Relaxed structures: Pm-3m ErMg(110) on Ama2 Sr2GeSe4(010)

4 cells of ErMg(110) on 1 of Sr2GeSe4(010), with [001] along [001]; the film is strained by −0.8% and −2.9% in the plane and +0.5% along its normal. The learned potential PET-MAD placed the film on the substrate, for up to three pairs of terminations. DFT then relaxed up to 6 Å on each side of the interface, with the rest of the substrate held and the rest of the film rigid, and the same atoms of each slab alone.

The interface (20 Er, 8 Ge, 20 Mg, 32 Se and 16 Sr atoms), relaxed in r2SCAN+rVV10:
96
Lattice="7.4389 0 0 0 10.2944 0 0 0 46.08" pbc="T T F"
Sr 0.286 0.104 6.817
Se 5.981 2.559 6.934
Se 1.189 7.544 6.892
Sr 3.903 7.481 8.333
Se 2.924 4.494 8.431
Se 2.708 0.74 8.479
Ge 4.27 2.562 8.528
Ge 0.185 7.567 9.05
Se 6.202 9.454 9.151
Se 6.27 5.707 9.3
Sr 0.462 3.074 9.464
Se 5.234 2.413 10.696
Se 1.916 7.646 10.697
Sr 3.89 5.057 11.506
Sr 3.647 10.262 11.465
Se 1.979 2.574 12.201
Se 5.119 7.721 12.263
Sr 0.406 7.721 13.48
Se 6.375 0.625 13.765
Ge 0.275 2.574 13.848
Se 6.375 4.522 13.765
Se 2.655 5.773 14.444
Ge 3.994 7.721 14.36
Se 2.655 9.669 14.444
Sr 4.126 2.574 14.728
Se 1.399 2.574 15.945
Se 5.699 7.721 16.008
Sr 0.002 0 16.744
Sr 0.002 5.147 16.744
Se 5.699 2.574 17.481
Se 1.399 7.721 17.543
Sr 4.126 7.721 18.76
Se 2.655 0.625 19.044
Se 2.655 4.522 19.044
Ge 3.994 2.574 19.128
Ge 0.275 7.721 19.64
Se 6.375 5.773 19.724
Se 6.375 9.669 19.724
Sr 0.406 2.574 20.008
Se 5.119 2.574 21.225
Se 1.979 7.721 21.287
Sr 4.037 10.069 21.801
Sr 4.227 5.543 22.013
Se 1.689 1.489 22.742
Se 6.697 3.987 23.355
Se 5.4 7.956 23.727
Sr 0.831 9.175 24.029
Sr 4.072 2.714 24.463
Se 2.658 5.631 24.609
Ge 0.741 2.647 24.801
Se 6.558 0.925 25.645
Sr 7.147 5.75 25.553
Ge 4.258 7.032 25.875
Se 3.091 0.336 26.077
Se 0.725 8.285 26.915
Se 4.859 3.816 27.128
Er 0.997 0.747 27.818
Mg 3.269 8.74 28.016
Er 4.81 1.198 28.086
Mg 2.605 3.598 28.495
Mg 6.989 3.638 28.601
Er 4.775 6.136 28.584
Mg 6.37 8.789 28.648
Er 1.177 6.439 28.82
Mg 2.81 1.146 30.717
Mg 6.737 1.088 30.758
Er 4.653 8.882 31.023
Er 4.79 3.62 31.174
Er 1.076 3.734 31.197
Mg 6.575 6.305 31.195
Er 1.116 8.813 31.203
Mg 3.021 6.222 31.26
Er 1.074 1.121 33.781
Er 4.793 1.121 33.781
Mg 2.933 3.695 33.781
Mg 6.653 3.695 33.781
Er 1.074 6.269 33.781
Er 4.793 6.269 33.781
Mg 2.933 8.842 33.781
Mg 6.653 8.842 33.781
Mg 2.934 1.12 36.451
Mg 6.653 1.12 36.451
Er 1.068 3.692 36.519
Er 4.787 3.692 36.519
Mg 2.934 6.267 36.451
Mg 6.653 6.267 36.451
Er 1.068 8.839 36.519
Er 4.787 8.839 36.519
Er 1.073 1.111 39.091
Er 4.793 1.111 39.091
Er 1.073 6.258 39.091
Er 4.793 6.258 39.091
Mg 2.932 3.685 39.207
Mg 6.652 3.685 39.207
Mg 2.932 8.832 39.207
Mg 6.652 8.832 39.207

The strained slab of Pm-3m ErMg(110) alone (20 Er and 20 Mg atoms), relaxed in r2SCAN+rVV10:
40
Lattice="7.4389 0 0 0 10.2944 0 0 0 24" pbc="T T F"
Mg 2.957 3.725 6.474
Mg 6.676 3.725 6.474
Mg 2.957 8.872 6.474
Mg 6.676 8.872 6.474
Er 1.097 1.151 6.873
Er 4.817 1.151 6.873
Er 1.097 6.298 6.873
Er 4.817 6.298 6.873
Er 1.097 3.726 9.214
Er 4.817 3.726 9.214
Er 1.097 8.873 9.214
Er 4.817 8.873 9.214
Mg 2.957 1.152 9.448
Mg 6.676 1.152 9.448
Mg 2.957 6.299 9.448
Mg 6.676 6.299 9.448
Er 1.097 1.154 12.005
Er 4.817 1.154 12.005
Mg 2.957 3.728 12.005
Mg 6.676 3.728 12.005
Er 1.097 6.301 12.005
Er 4.817 6.301 12.005
Mg 2.957 8.875 12.005
Mg 6.676 8.875 12.005
Mg 2.957 1.153 14.675
Mg 6.677 1.153 14.675
Er 1.091 3.724 14.743
Er 4.811 3.724 14.743
Mg 2.957 6.3 14.675
Mg 6.677 6.3 14.675
Er 1.091 8.871 14.743
Er 4.811 8.871 14.743
Er 1.097 1.143 17.315
Er 4.817 1.143 17.315
Er 1.097 6.291 17.315
Er 4.817 6.291 17.315
Mg 2.956 3.717 17.431
Mg 6.675 3.717 17.431
Mg 2.956 8.865 17.431
Mg 6.675 8.865 17.431
